Relaxed structures from a DFT study of a regular O atom near the interface of amorphous Al2O3 on amorphous In3GaZn2O8

They can include metastable forms and reference structures, such as a clean host or a free molecule. Learned potentials proposed many of the starting structures, and made any amorphous part.

A reaction's end (Al52Ga10HIn30O158Zn20, charge +1), relaxed in HSE06:
271
Lattice="11 0 0 0 11 0 0 0 26.1985" pbc="T T T"
O 7.539 9.472 0.248
O 0.337 10.066 0.206
In 8.247 3.524 0.404
O 5.533 7.18 0.605
In 2.583 3.752 0.654
Zn 6.931 0.231 0.806
Zn 3.61 0.34 0.772
O 9.249 5.17 1.022
Ga 5.741 5.299 1.041
O 6 3.201 1.142
In 3.468 7.465 1.091
O 1.318 7.713 1.141
In 9.383 9.098 1.081
O 3.871 5.222 1.413
In 0.104 6.014 1.418
Zn 0.059 2.428 1.614
O 9.19 2.259 1.716
O 3.271 9.673 1.742
O 3.305 2.039 1.917
Zn 1.335 9.714 1.947
O 1.053 3.982 2.277
O 5.854 0.136 2.432
O 9.452 7.495 2.404
O 0.864 0.798 2.566
O 8.853 10.507 2.578
Zn 8.467 5.73 2.714
In 5.357 2.138 2.774
O 6.529 5.666 2.75
O 3.922 7.263 3.148
Zn 4.113 5.171 3.411
Ga 10.328 0.099 3.489
Ga 2.347 1.538 3.465
Zn 8.877 2.712 3.545
O 0.561 6.505 3.615
O 0.239 9.443 3.625
In 4.263 9.446 3.569
O 7.16 1.966 3.952
O 9.435 4.498 4.022
Ga 10.193 7.738 4.108
In 7.253 10.702 4.144
O 4.717 3.507 4.192
O 6.132 8.936 4.195
O 3.514 0.342 4.285
In 0.638 4.439 4.314
Zn 2.313 7.1 4.274
O 10.033 1.472 4.625
In 6.414 6.904 4.562
O 2.655 5.27 4.83
O 1.761 2.577 4.871
O 8.525 7.136 4.997
O 2.936 8.695 5.216
Zn 1.176 9.482 5.363
In 6.312 2.884 5.617
O 8.793 10.168 5.601
O 6.844 4.991 5.679
O 10.816 8.107 5.894
Zn 4.32 0.512 6.03
O 6.341 0.499 5.992
In 8.942 5 6.046
In 3.127 3.856 6.174
O 0.08 4.847 6.298
O 5.18 6.956 6.267
In 9.123 1.04 6.48
Zn 1.145 1.578 6.493
O 4.524 2.384 6.616
O 8.114 2.949 6.762
In 8.845 8.405 6.815
O 1.179 10.647 6.847
Zn 0.354 6.575 7.054
In 3.868 8.253 7.092
Zn 5.841 5.468 7.298
O 10.598 1.927 7.533
O 9.319 6.435 7.643
O 4.307 10.296 7.604
O 2.109 2.823 7.709
O 1.757 7.77 7.85
O 7.159 8.775 7.978
In 6.417 10.778 7.997
O 4.157 4.706 8.064
Ga 0.886 9.466 8.187
O 8.326 0.567 8.413
In 3.977 2.542 8.687
O 10.144 9.178 8.809
In 7.761 2.777 8.85
O 6.8 4.833 8.93
O 5.928 1.707 8.95
In 0.353 3.01 9.061
O 4.346 8.017 9.18
Zn 8.623 5.598 9.251
O 9.43 3.847 9.7
Zn 2.248 7.543 9.793
In 6.507 8.102 9.816
O 1.779 9.675 9.798
In 3.897 10.113 9.795
O 3.223 1.087 9.984
In 4.783 5.222 10.017
In 9.246 0.08 10.178
O 6.011 10.112 10.245
O 1.788 3.743 10.338
Ga 10.106 8.067 10.34
O 10.805 1.37 10.419
O 8.46 7.194 10.426
O 0.497 6.937 10.599
Zn 1.458 0.44 10.652
O 4.577 3.283 10.708
O 7.949 1.716 10.902
Zn 5.945 1.802 10.959
O 3.189 6.33 11.013
O 5.962 6.514 11.155
Ga 2.931 2.754 11.526
O 9.775 9.508 11.543
In 1.429 5.346 11.749
In 9.307 2.932 11.839
O 3.663 9.478 11.932
Zn 7.775 6.478 12.188
O 2.057 1.294 12.305
In 4.436 7.471 12.304
Zn 5.56 10.287 12.349
O 10.849 4.083 12.408
O 5.338 1.123 12.632
O 7.988 4.581 12.731
O 2.808 4.077 12.795
O 6.188 8.552 12.768
Ga 9.896 8.95 13.328
O 10.015 1.465 13.353
Ga 0.836 1.42 13.631
O 8.631 7.584 13.596
O 0.617 8.413 13.719
In 2.484 9.49 13.653
H 9.112 4.851 13.832
O 1.095 5.727 13.985
O 3.391 7.577 14.016
O 5.438 3.612 14.14
Al 0.205 4.269 14.096
Al 7.105 4.107 14.192
Ga 5.886 1.717 14.264
Zn 3.681 4.328 14.409
O 7.629 2.429 14.519
In 7.076 8.692 14.609
O 1.352 10.955 14.594
O 1.008 2.881 14.741
O 9.607 4.811 14.715
O 6.43 10.681 14.748
O 9.391 9.954 14.831
Al 0.788 7.125 14.937
In 9.096 1.106 15.235
O 7.182 5.567 15.274
O 3.077 9.402 15.735
Al 8.884 6.097 15.814
O 10.231 7.292 15.824
O 4.026 5.766 15.873
Al 3.633 7.645 15.855
O 5.625 7.683 15.929
O 5.231 1.548 16.049
O 1.918 6.919 16.247
O 2.998 3.543 16.308
Al 9.779 8.973 16.302
Al 1.836 10.534 16.297
Al 6.191 0.105 16.442
Al 5.73 5.855 16.381
Al 1.215 2.665 16.528
O 10.36 2.144 16.635
O 8.084 8.397 16.581
Al 2.363 5.226 16.713
O 7.895 0.394 16.88
O 2.024 1.16 16.914
Al 4.526 2.882 16.997
O 0.638 4.347 17.014
O 0.285 9.742 16.95
O 5.726 4.19 17.208
O 8.866 5.138 17.312
O 5.515 9.814 17.406
Al 9.782 3.605 17.452
Al 6.538 8.247 17.489
O 8.048 2.908 17.881
O 6.633 6.402 17.933
O 3.86 7.75 17.87
Al 7.277 4.492 18.062
O 2.594 10.274 18.221
Al 4.084 9.406 18.344
Al 7.927 1.267 18.412
O 4.168 2.083 18.504
O 2.533 5.327 18.463
Al 2.52 1.156 18.744
Al 0.833 9.649 18.689
O 1.405 2.615 18.816
Al 2.701 6.987 18.96
O 6.439 0.633 19.143
Al 1.103 4.41 19.117
O 10.192 3.538 19.215
O 1.323 8.028 19.174
O 6.813 8.539 19.24
O 10.155 9.13 19.29
O 9.339 0.932 19.416
O 0.016 5.785 19.446
O 0.797 0.248 19.571
Al 10.888 1.892 19.584
Al 7.207 6.812 19.692
O 7.518 4.802 19.827
Al 10.659 7.473 19.919
Al 5.056 1.58 19.989
Al 9.426 5.081 20.011
O 8.919 6.847 20.039
O 4.518 9.39 20.134
Al 6.359 10.007 20.284
Al 9.477 10.385 20.281
O 3.332 0.908 20.426
O 3.419 6.809 20.558
O 1.818 4.354 20.921
O 5.916 6.411 20.865
O 5.917 2.873 20.972
O 7.954 10.242 21.053
O 0.442 1.936 21.303
Al 6.108 4.668 21.337
Al 4.814 7.795 21.295
O 5.562 0.403 21.379
Al 0.95 0.219 21.489
Al 3.778 10.502 21.488
O 0.141 7.448 21.632
O 2.06 9.845 21.553
O 9.83 4.66 21.665
Al 2.93 5.535 21.663
O 10.4 10.441 21.753
O 6.154 8.822 21.945
Al 1.364 3.135 22.113
O 4.343 4.598 22.218
Al 6.5 1.709 22.312
Al 1.682 8.184 22.397
Al 0.1 5.787 22.553
O 3.612 8.306 22.579
Al 7.533 9.609 22.645
O 8.156 2.321 22.704
O 7.163 4.881 22.834
O 1.876 6.34 22.823
O 2.747 2.443 23.025
Al 8.801 4.126 23.003
O 3.967 10.943 23.291
O 1.01 0.438 23.439
O 0.63 4.083 23.354
Al 10.419 10.011 23.441
Al 4.131 3.421 23.528
O 8.945 8.922 23.464
O 7.007 0.107 23.555
O 5.57 2.404 23.691
O 9.787 5.912 23.777
Al 2.64 0.882 23.887
O 0.713 8.823 23.863
O 4.973 6.456 24.074
Al 6.517 5.782 24.24
Al 4.108 7.922 24.21
Al 8.539 1.53 24.267
Al 5.395 10.818 24.34
Al 9.207 7.404 24.418
O 9.818 0.336 24.567
O 9.332 3.373 24.614
O 7.514 7.136 24.837
O 5.353 9.115 24.806
Al 0.064 3.841 24.98
O 4 3.395 25.308
O 2.784 8.057 25.346
Al 0.522 0.601 25.359
O 2.338 0.618 25.558
Al 5.675 2.585 25.593
O 6.579 4.636 25.587
Al 0.983 8.415 25.624
O 7.448 1.798 25.65
O 5.179 0.767 25.828
O 10.221 7.793 25.796
Al 6.507 8.226 25.817
O 0.442 2.32 25.858
O 1.015 4.933 25.986

A reaction's end (Al52Ga10HIn30O158Zn20, charge +1), relaxed in HSE06:
271
Lattice="11 0 0 0 11 0 0 0 26.1985" pbc="T T T"
O 7.529 9.471 0.246
O 0.322 10.06 0.207
In 8.247 3.53 0.384
O 5.528 7.179 0.622
In 2.57 3.742 0.657
Zn 6.927 0.235 0.797
Zn 3.599 0.329 0.766
O 9.235 5.169 1.039
Ga 5.731 5.294 1.047
O 5.98 3.2 1.145
In 3.459 7.456 1.094
O 1.307 7.709 1.147
In 9.379 9.097 1.062
O 3.858 5.215 1.418
In 0.092 6.009 1.414
Zn 0.052 2.411 1.61
O 9.181 2.257 1.696
O 3.265 9.663 1.742
O 3.298 2.027 1.922
Zn 1.326 9.71 1.946
O 1.05 3.956 2.292
O 5.851 0.131 2.429
O 9.45 7.496 2.391
O 0.857 0.78 2.565
O 8.85 10.505 2.56
Zn 8.456 5.734 2.728
In 5.347 2.133 2.774
O 6.515 5.653 2.761
O 3.914 7.249 3.155
Zn 4.096 5.154 3.41
Ga 10.315 0.082 3.492
Ga 2.334 1.525 3.465
Zn 8.869 2.721 3.517
O 0.551 6.483 3.615
O 0.239 9.433 3.633
In 4.249 9.43 3.57
O 7.157 1.973 3.937
O 9.433 4.495 4.034
Ga 10.194 7.73 4.088
In 7.245 10.693 4.116
O 4.699 3.494 4.211
O 6.117 8.927 4.209
O 3.5 0.323 4.282
In 0.628 4.416 4.33
Zn 2.299 7.082 4.272
O 10.042 1.491 4.593
In 6.384 6.889 4.564
O 2.638 5.253 4.836
O 1.772 2.552 4.895
O 8.511 7.118 4.969
O 2.917 8.673 5.218
Zn 1.16 9.466 5.381
O 8.821 10.17 5.536
In 6.318 2.864 5.617
O 6.832 4.976 5.679
O 10.803 8.084 5.885
Zn 4.316 0.486 6.017
O 6.343 0.504 5.962
In 8.93 4.988 6.055
In 3.156 3.838 6.161
O 0.073 4.815 6.333
O 5.159 6.928 6.279
In 9.133 1.051 6.431
Zn 1.192 1.537 6.513
O 4.528 2.355 6.628
In 8.83 8.389 6.746
O 8.13 2.949 6.756
O 1.233 10.611 6.88
Zn 0.327 6.562 7.066
In 3.853 8.248 7.087
Zn 5.852 5.449 7.31
O 10.63 1.854 7.534
O 9.301 6.433 7.643
O 4.312 10.278 7.583
O 2.124 2.843 7.735
O 1.729 7.746 7.878
O 7.149 8.762 7.876
In 6.407 10.773 7.963
O 4.164 4.681 8.068
Ga 0.93 9.46 8.242
O 8.323 0.548 8.323
In 4.007 2.507 8.695
In 7.792 2.772 8.854
O 6.824 4.804 8.928
O 10.171 9.201 8.856
O 5.961 1.713 8.963
In 0.378 3.076 8.966
O 4.311 8.012 9.174
Zn 8.623 5.6 9.284
O 9.481 3.83 9.657
In 6.489 8.108 9.706
Zn 2.22 7.483 9.807
In 3.946 10.079 9.842
O 3.247 1.026 9.928
O 1.809 9.638 9.87
In 4.759 5.201 10.015
In 9.294 10.968 10.018
O 6.059 10.121 10.152
O 10.839 1.323 10.352
O 8.438 7.253 10.392
Ga 10.107 8.069 10.398
O 1.621 3.753 10.492
O 0.462 6.905 10.648
Zn 1.527 0.456 10.666
O 4.535 3.264 10.712
O 8.039 1.615 10.839
Zn 6 1.598 10.926
O 3.135 6.295 11.046
O 5.914 6.557 11.037
O 9.843 9.549 11.547
Ga 2.924 2.875 11.583
In 9.65 2.542 11.688
In 1.314 5.362 11.893
O 3.781 9.525 12.034
Zn 7.631 6.841 12.206
O 2.098 1.379 12.299
In 4.432 7.456 12.269
O 10.502 4.157 12.519
H 8.933 4.864 12.62
O 5.444 1.182 12.685
O 7.961 4.933 12.739
O 6.243 8.398 12.809
Zn 5.572 10.269 12.806
O 2.83 4.167 12.887
O 10.156 1.293 13.344
Ga 9.957 9.088 13.357
O 8.739 7.717 13.581
Ga 0.963 1.423 13.706
In 2.519 9.421 13.694
O 0.642 8.429 13.773
O 0.8 5.703 14
O 3.42 7.499 14.018
Ga 5.963 2.067 14.181
O 5.721 3.916 14.188
Al 10.898 4.242 14.239
O 7.774 2.474 14.415
Al 7.536 4.281 14.367
Zn 3.875 4.504 14.381
O 1.472 10.948 14.61
In 7.146 8.525 14.696
O 6.358 10.45 14.688
O 0.925 2.917 14.756
O 9.468 10.005 14.911
Al 0.728 7.116 14.968
O 9.411 4.52 15.149
In 9.164 1.123 15.248
O 7.278 5.734 15.451
O 3.119 9.367 15.753
O 5.279 1.613 15.9
O 4.066 5.774 15.931
O 10.213 7.284 15.916
Al 3.652 7.625 15.881
O 5.628 7.698 16.006
Al 8.959 6.027 16.062
O 1.929 6.877 16.201
Al 6.143 0.088 16.301
O 3.019 3.545 16.289
Al 1.893 10.519 16.326
Al 9.795 8.995 16.368
Al 5.763 5.884 16.47
Al 1.236 2.671 16.55
O 10.395 2.1 16.702
Al 2.377 5.206 16.718
O 8.102 8.483 16.685
O 7.817 0.453 16.791
O 2.071 1.164 16.888
Al 4.55 2.884 16.961
O 0.645 4.355 17.021
O 0.333 9.734 16.959
O 5.742 4.197 17.251
Al 9.783 3.625 17.405
O 5.51 9.875 17.417
Al 6.543 8.301 17.543
O 8.899 5.208 17.626
O 8.052 2.926 17.837
O 3.848 7.763 17.888
O 6.614 6.433 18.02
Al 7.262 4.484 18.16
O 2.606 10.283 18.215
Al 7.914 1.268 18.356
O 4.216 2.045 18.45
Al 4.095 9.418 18.359
O 2.535 5.331 18.466
Al 2.548 1.165 18.723
Al 0.844 9.652 18.7
O 1.43 2.615 18.779
Al 2.699 6.987 18.979
Al 1.097 4.409 19.116
O 6.473 0.653 19.18
O 10.216 3.532 19.192
O 1.328 8.037 19.19
O 6.806 8.579 19.285
O 10.15 9.134 19.274
O 9.335 0.916 19.357
Al 10.89 1.885 19.535
O 0.037 5.799 19.464
O 0.803 0.25 19.558
Al 7.201 6.849 19.741
O 7.485 4.785 19.907
Al 10.654 7.481 19.928
Al 5.073 1.592 19.977
Al 9.425 5.087 19.954
O 8.915 6.856 20.053
O 4.512 9.409 20.149
Al 6.359 10.046 20.311
Al 9.463 10.392 20.266
O 3.346 0.934 20.402
O 3.424 6.812 20.569
O 1.828 4.346 20.912
O 5.918 6.442 20.913
O 5.892 2.887 20.978
O 7.958 10.259 21.075
O 0.439 1.94 21.269
Al 6.115 4.683 21.349
Al 4.805 7.817 21.316
O 5.554 0.422 21.392
Al 0.94 0.228 21.475
Al 3.777 10.537 21.482
O 9.823 4.671 21.632
O 0.129 7.474 21.639
O 2.066 9.867 21.553
Al 2.925 5.535 21.666
O 10.399 10.44 21.735
O 6.137 8.854 21.975
Al 1.353 3.133 22.1
O 4.338 4.61 22.233
Al 6.488 1.733 22.31
Al 1.678 8.191 22.4
Al 0.082 5.791 22.528
O 3.593 8.298 22.596
O 8.147 2.326 22.698
Al 7.533 9.619 22.66
O 1.854 6.336 22.811
O 7.159 4.881 22.851
O 2.735 2.442 23.021
Al 8.807 4.138 22.988
O 0.611 4.077 23.34
O 3.959 10.949 23.29
O 0.992 0.449 23.431
Al 10.418 10.015 23.427
Al 4.117 3.422 23.529
O 8.946 8.922 23.465
O 7.008 0.114 23.573
O 5.56 2.41 23.697
O 9.77 5.909 23.757
Al 2.625 0.881 23.884
O 0.716 8.837 23.865
O 4.968 6.46 24.103
Al 6.512 5.781 24.249
Al 4.097 7.923 24.223
Al 8.514 1.518 24.257
Al 5.387 10.82 24.34
Al 9.2 7.4 24.409
O 9.806 0.333 24.561
O 9.326 3.376 24.608
O 7.509 7.138 24.842
O 5.336 9.119 24.82
Al 0.06 3.83 24.97
O 3.984 3.39 25.311
Al 0.508 0.594 25.352
O 2.771 8.047 25.355
O 2.325 0.599 25.553
O 7.436 1.802 25.65
Al 5.661 2.585 25.597
O 6.572 4.638 25.598
Al 0.975 8.411 25.623
O 5.167 0.767 25.83
O 10.22 7.778 25.787
Al 6.494 8.223 25.821
O 0.44 2.312 25.855
O 1 4.92 25.99
